Relaxed structures from a DFT study of AlH2(MeCp) adsorbed on Al/Sc-terminated Al3Sc(111)

They can include metastable forms and reference structures, such as a clean host or a free molecule. Learned potentials proposed many of the starting structures, and made any amorphous part.

A slab (Al49C6H9Sc16), relaxed in rev-vdW-DF2 with the first 32 atoms held:
80
Lattice="11.5808 0 0 -5.7904 10.0292 0 0 0 25" pbc="T T F"
Sc 0 0 6
Al 2.895 0 6
Sc 5.79 0 6
Al 8.686 0 6
Al -1.448 2.507 6
Al 1.448 2.507 6
Al 4.343 2.507 6
Al 7.238 2.507 6
Sc -2.895 5.015 6
Al 0 5.015 6
Sc 2.895 5.015 6
Al 5.79 5.015 6
Al -4.343 7.522 6
Al -1.448 7.522 6
Al 1.448 7.522 6
Al 4.343 7.522 6
Al 1.448 0.836 8.364
Al 4.343 0.836 8.364
Al 7.238 0.836 8.364
Al 10.133 0.836 8.364
Sc 0 3.343 8.364
Al 2.895 3.343 8.364
Sc 5.79 3.343 8.364
Al 8.686 3.343 8.364
Al -1.448 5.85 8.364
Al 1.448 5.85 8.364
Al 4.343 5.85 8.364
Al 7.238 5.85 8.364
Sc -2.895 8.358 8.364
Al 0 8.358 8.364
Sc 2.895 8.358 8.364
Al 5.79 8.358 8.364
Sc 2.892 1.69 10.738
Al 5.796 1.69 10.743
Sc 8.683 1.673 10.727
Al -1.426 4.161 10.745
Al 1.413 4.165 10.749
Al 7.212 4.166 10.746
Sc 0.006 6.685 10.734
Sc 5.794 6.696 10.719
Al -0.012 1.696 10.753
Al 4.381 4.169 10.793
Al -2.891 6.72 10.764
Al 2.902 6.708 10.769
Al -4.315 9.19 10.769
Al -1.475 9.184 10.76
Al 1.475 9.174 10.762
Al 4.309 9.175 10.767
Sc 5.786 0.002 13.044
Sc 8.681 5.012 13.038
Sc 2.874 4.98 13.118
Sc 5.779 10.025 13.054
Al 1.43 2.407 13.219
Al -1.434 2.524 13.23
Al 4.35 2.46 13.208
Al 7.213 2.523 13.202
Al 5.828 5.048 13.216
Al -0.094 5.06 13.206
Al 1.47 7.569 13.234
Al 4.317 7.551 13.238
Al -4.337 7.532 13.26
Al -1.47 7.544 13.282
Al -2.9 9.985 13.254
Al 2.886 10.012 13.259
H 1.262 4.101 13.982
H 2.867 5.194 15.083
Al 4.207 4.181 15.377
H 6.125 1.04 16.04
H 4.396 0.662 16.285
H 6.941 3.608 16.43
C 5.266 1.184 16.715
C 5.92 3.704 16.794
C 4.99 2.637 16.932
C 5.276 4.925 17.177
H 5.725 5.916 17.16
C 3.757 3.21 17.382
H 2.834 2.66 17.555
C 3.946 4.608 17.566
H 5.51 0.694 17.672
H 3.18 5.322 17.857

A slab (Al49C6H9Sc16), relaxed in rev-vdW-DF2 with the first 32 atoms held:
80
Lattice="11.5808 0 0 -5.7904 10.0292 0 0 0 25" pbc="T T F"
Sc 0 0 6
Al 2.895 0 6
Sc 5.79 0 6
Al 8.686 0 6
Al -1.448 2.507 6
Al 1.448 2.507 6
Al 4.343 2.507 6
Al 7.238 2.507 6
Sc -2.895 5.015 6
Al 0 5.015 6
Sc 2.895 5.015 6
Al 5.79 5.015 6
Al -4.343 7.522 6
Al -1.448 7.522 6
Al 1.448 7.522 6
Al 4.343 7.522 6
Al 1.448 0.836 8.364
Al 4.343 0.836 8.364
Al 7.238 0.836 8.364
Al 10.133 0.836 8.364
Sc 0 3.343 8.364
Al 2.895 3.343 8.364
Sc 5.79 3.343 8.364
Al 8.686 3.343 8.364
Al -1.448 5.85 8.364
Al 1.448 5.85 8.364
Al 4.343 5.85 8.364
Al 7.238 5.85 8.364
Sc -2.895 8.358 8.364
Al 0 8.358 8.364
Sc 2.895 8.358 8.364
Al 5.79 8.358 8.364
Sc 2.884 1.672 10.714
Sc -0.005 6.692 10.727
Sc 5.791 6.683 10.72
Al 1.443 9.179 10.739
Al 4.342 9.171 10.744
Sc 8.682 1.644 10.79
Al -0.003 1.702 10.759
Al 5.784 1.708 10.768
Al -1.431 4.161 10.765
Al 1.411 4.163 10.772
Al 4.36 4.168 10.766
Al 7.215 4.171 10.75
Al -2.898 6.721 10.766
Al 2.893 6.724 10.771
Al -4.32 9.18 10.757
Al -1.483 9.187 10.758
Sc 0.011 0.013 13.047
Sc 5.779 0.022 13.068
Sc -2.903 5.028 13.051
Sc 2.888 5.027 13.055
Al 4.312 2.541 13.228
Al -1.407 2.557 13.201
Al 7.174 2.565 13.183
Al 5.776 5 13.24
Al -1.487 7.532 13.236
Al 1.474 7.549 13.179
Al 4.348 7.528 13.226
Al -2.906 10.013 13.227
Al 1.429 2.533 13.264
Al -0.012 5.011 13.267
Al -4.326 7.547 13.254
Al 2.927 9.976 13.308
H 8.662 0.285 15.017
H 0.215 9.745 15.017
Al 7.05 0.985 15.447
H 5.541 3.393 16.449
H 8.244 3.428 16.614
H 3.62 1.575 16.805
C 6.166 2.592 16.842
C 7.595 2.609 16.914
H -1.633 9.913 16.903
C 5.697 1.338 17.309
C 4.273 0.882 17.354
C 8.013 1.352 17.431
H 9.041 1.035 17.585
C 6.846 0.562 17.655
H 1.041 9.564 18.015
H 3.909 0.824 18.392

A slab (Al49C6H9Sc16), relaxed in rev-vdW-DF2 with the first 32 atoms held:
80
Lattice="11.5808 0 0 -5.7904 10.0292 0 0 0 25" pbc="T T F"
Sc 0 0 6
Al 2.895 0 6
Sc 5.79 0 6
Al 8.686 0 6
Al -1.448 2.507 6
Al 1.448 2.507 6
Al 4.343 2.507 6
Al 7.238 2.507 6
Sc -2.895 5.015 6
Al 0 5.015 6
Sc 2.895 5.015 6
Al 5.79 5.015 6
Al -4.343 7.522 6
Al -1.448 7.522 6
Al 1.448 7.522 6
Al 4.343 7.522 6
Al 1.448 0.836 8.364
Al 4.343 0.836 8.364
Al 7.238 0.836 8.364
Al 10.133 0.836 8.364
Sc 0 3.343 8.364
Al 2.895 3.343 8.364
Sc 5.79 3.343 8.364
Al 8.686 3.343 8.364
Al -1.448 5.85 8.364
Al 1.448 5.85 8.364
Al 4.343 5.85 8.364
Al 7.238 5.85 8.364
Sc -2.895 8.358 8.364
Al 0 8.358 8.364
Sc 2.895 8.358 8.364
Al 5.79 8.358 8.364
Al -0.028 1.691 10.746
Al 5.79 1.692 10.748
Sc 8.676 1.675 10.716
Al 1.423 4.193 10.748
Sc -0.001 6.693 10.721
Sc 5.792 6.699 10.715
Sc 2.869 1.691 10.789
Al -1.424 4.167 10.764
Al 4.365 4.176 10.772
Al 7.207 4.171 10.771
Al -2.896 6.732 10.774
Al 2.9 6.718 10.765
Al -4.325 9.185 10.755
Al -1.476 9.188 10.766
Al 1.466 9.183 10.766
Al 4.308 9.178 10.764
Sc -2.886 5.019 13.05
Sc 5.785 10.014 13.043
Sc 5.794 0.007 13.08
Sc 2.915 5.013 13.093
Al -1.44 2.509 13.213
Al 4.423 2.548 13.156
Al 7.239 2.527 13.22
Al -0.007 4.987 13.185
Al 5.822 5.029 13.237
Al 1.474 7.561 13.228
Al -2.893 9.968 13.175
Al 2.89 10.008 13.245
Al 1.382 2.5 13.311
Al -4.316 7.535 13.26
Al -1.449 7.524 13.266
Al 4.335 7.534 13.251
H 1.738 2.358 15.003
H 2.594 4.906 15.052
Al 3.189 3.362 15.445
H 6.039 0.958 15.752
H -1.228 10.008 16.06
C 5.236 0.741 16.482
H 6.037 3.595 16.55
C 4.5 1.989 16.85
C 5.039 3.314 16.886
C 3.156 2.074 17.31
H 5.725 0.298 17.366
H 2.459 1.242 17.378
C 4.049 4.196 17.385
H 4.143 5.275 17.477
C 2.871 3.436 17.638
H 1.922 3.821 18.005

A slab (Al49C6H9Sc16), relaxed in rev-vdW-DF2 with the first 32 atoms held:
80
Lattice="11.5808 0 0 -5.7904 10.0292 0 0 0 25" pbc="T T F"
Sc 0 0 6
Al 2.895 0 6
Sc 5.79 0 6
Al 8.686 0 6
Al -1.448 2.507 6
Al 1.448 2.507 6
Al 4.343 2.507 6
Al 7.238 2.507 6
Sc -2.895 5.015 6
Al 0 5.015 6
Sc 2.895 5.015 6
Al 5.79 5.015 6
Al -4.343 7.522 6
Al -1.448 7.522 6
Al 1.448 7.522 6
Al 4.343 7.522 6
Al 1.448 0.836 8.364
Al 4.343 0.836 8.364
Al 7.238 0.836 8.364
Al 10.133 0.836 8.364
Sc 0 3.343 8.364
Al 2.895 3.343 8.364
Sc 5.79 3.343 8.364
Al 8.686 3.343 8.364
Al -1.448 5.85 8.364
Al 1.448 5.85 8.364
Al 4.343 5.85 8.364
Al 7.238 5.85 8.364
Sc -2.895 8.358 8.364
Al 0 8.358 8.364
Sc 2.895 8.358 8.364
Al 5.79 8.358 8.364
Al 0.019 1.684 10.744
Sc 2.897 1.673 10.721
Al 5.785 1.696 10.75
Al -1.437 4.19 10.739
Sc -0.008 6.688 10.727
Sc 5.784 6.696 10.714
Sc 8.707 1.689 10.791
Al 1.414 4.162 10.771
Al 4.361 4.17 10.766
Al 7.203 4.166 10.767
Al -2.908 6.721 10.757
Al 2.89 6.726 10.772
Al -4.32 9.18 10.757
Al -1.48 9.179 10.765
Al 1.471 9.188 10.765
Al 4.314 9.182 10.759
Sc 5.785 10.013 13.047
Sc 5.775 0 13.05
Sc 2.88 5.015 13.054
Sc 8.66 5.014 13.065
Al 1.443 2.5 13.227
Al 4.347 2.527 13.241
Al 7.154 2.535 13.182
Al -0.012 4.977 13.178
Al 5.746 5.025 13.228
Al -4.335 7.54 13.228
Al -1.477 7.551 13.235
Al 2.872 9.97 13.202
Al -1.388 2.505 13.315
Al 1.444 7.534 13.267
Al 4.31 7.525 13.263
Al -2.909 10.002 13.254
H 9.862 2.39 15.023
H -2.542 4.974 15.014
Al 8.447 3.441 15.445
H 5.618 3.753 16.473
H 6.746 1.294 16.579
C 7.211 2.226 16.892
C 6.613 3.525 16.854
H 6.404 6.252 16.935
H -3.417 6.495 16.892
C 7.548 4.475 17.334
C 8.53 2.375 17.402
C 7.351 5.956 17.407
H 9.258 1.579 17.536
C 8.746 3.764 17.652
H -1.911 4.21 18.017
H 7.333 6.301 18.453

A slab (Al49C6H9Sc16), relaxed in rev-vdW-DF2 with the first 32 atoms held:
80
Lattice="11.5808 0 0 -5.7904 10.0292 0 0 0 25" pbc="T T F"
Sc 0 0 6
Al 2.895 0 6
Sc 5.79 0 6
Al 8.686 0 6
Al -1.448 2.507 6
Al 1.448 2.507 6
Al 4.343 2.507 6
Al 7.238 2.507 6
Sc -2.895 5.015 6
Al 0 5.015 6
Sc 2.895 5.015 6
Al 5.79 5.015 6
Al -4.343 7.522 6
Al -1.448 7.522 6
Al 1.448 7.522 6
Al 4.343 7.522 6
Al 1.448 0.836 8.364
Al 4.343 0.836 8.364
Al 7.238 0.836 8.364
Al 10.133 0.836 8.364
Sc 0 3.343 8.364
Al 2.895 3.343 8.364
Sc 5.79 3.343 8.364
Al 8.686 3.343 8.364
Al -1.448 5.85 8.364
Al 1.448 5.85 8.364
Al 4.343 5.85 8.364
Al 7.238 5.85 8.364
Sc -2.895 8.358 8.364
Al 0 8.358 8.364
Sc 2.895 8.358 8.364
Al 5.79 8.358 8.364
Sc 2.895 1.679 10.724
Sc 8.677 1.671 10.724
Al -1.452 4.165 10.738
Sc -0.009 6.695 10.705
Sc 5.793 6.692 10.717
Al 1.464 9.193 10.736
Al -0.014 1.696 10.755
Al 5.794 1.705 10.755
Al 1.406 4.17 10.81
Al 4.352 4.181 10.781
Al 7.196 4.164 10.78
Al -2.897 6.723 10.772
Al 2.888 6.706 10.791
Al -4.318 9.183 10.76
Al -1.475 9.184 10.762
Al 4.309 9.172 10.779
Sc 0.017 10.019 13.042
Sc -2.889 5.012 13.054
Sc -5.781 10.027 13.051
Al -1.435 2.51 13.249
Al 1.402 2.478 13.211
Al 4.422 2.491 13.189
Al -0.064 4.974 13.186
Sc 2.875 5.009 13.166
Al 5.819 5.005 13.247
Al -1.442 7.522 13.239
Al 1.485 7.593 13.186
Al -2.885 10.009 13.207
Al 7.237 2.515 13.264
Al -4.312 7.538 13.277
Al 4.36 7.546 13.254
Al 2.91 10.012 13.272
H 1.299 5.93 14.052
H 3.124 5.08 15.126
Al 2.91 3.402 15.397
H 1.086 0.176 16.045
H -0.065 1.519 16.295
H 3.732 0.687 16.398
C 0.807 0.999 16.723
C 3.334 1.625 16.78
C 1.956 1.93 16.94
H 5.19 2.85 17.129
C 4.106 2.771 17.16
C 1.876 3.283 17.402
H 0.955 3.829 17.599
C 3.199 3.783 17.575
H 0.492 0.549 17.678
H 3.464 4.793 17.876
